Relaxed crystal structures

Y5Te8 (C2/m), relaxed in r2SCAN+rVV10:
{"group": "C2/m", "cell": {"a": 14.315, "b": 8.67, "c": 10.25, "beta": 133.14}, "sites": [["Y", "2a", 0, 0, 0], ["Y", "4h", 0, 0.261, 0.5], ["Y", "4i", 0.2694, 0, 0.0088], ["Te", "4i", 0.0289, 0, 0.3239], ["Te", "4i", 0.4503, 0, 0.6628], ["Te", "8j", 0.2095, 0.2425, 0.1717]]}

Y5CdTe4 (I4/m), relaxed in r2SCAN+rVV10:
{"group": "I4/m", "cell": {"a": 9.723, "c": 6.15}, "sites": [["Y", "2a", 0, 0, 0], ["Y", "8h", 0.2109, 0.4019, 0], ["Cd", "2b", 0, 0, 0.5], ["Te", "8h", 0.0948, 0.6962, 0]]}

Y4CuTe8 (Pc), relaxed in r2SCAN+rVV10:
{"group": "Pc", "cell": {"a": 11.149, "b": 6.096, "c": 15.199, "beta": 132.67}, "sites": [["Y", "2a", 0, 0.0048, 0], ["Y", "2a", 0.12, 0.4929, 0.3015], ["Y", "2a", 0.508, 0.0061, 0.5037], ["Y", "2a", 0.6246, 0.4908, 0.3135], ["Cu", "2a", 0.2575, 0.3234, 0.5491], ["Te", "2a", 0.1565, 0.0026, 0.3935], ["Te", "2a", 0.3148, 0.2425, 0.2437], ["Te", "2a", 0.3155, 0.2553, 0.7436], ["Te", "2a", 0.4706, 0.5003, 0.5524], ["Te", "2a", 0.6594, 0.0054, 0.7597], ["Te", "2a", 0.8095, 0.2535, 0.0654], ["Te", "2a", 0.8152, 0.247, 0.5681], ["Te", "2a", 0.9687, 0.4925, 0.9098]]}

Y5HgTe4 (I4/m), relaxed in r2SCAN+rVV10:
{"group": "I4/m", "cell": {"a": 9.72, "c": 6.14}, "sites": [["Y", "2a", 0, 0, 0], ["Y", "8h", 0.2154, 0.4023, 0], ["Hg", "2b", 0, 0, 0.5], ["Te", "8h", 0.0931, 0.6954, 0]]}

Y5MgTe4 (I4/m), relaxed in r2SCAN+rVV10:
{"group": "I4/m", "cell": {"a": 9.739, "c": 6.163}, "sites": [["Y", "2a", 0, 0, 0], ["Y", "8h", 0.2026, 0.4003, 0], ["Mg", "2b", 0, 0, 0.5], ["Te", "8h", 0.0977, 0.6974, 0]]}
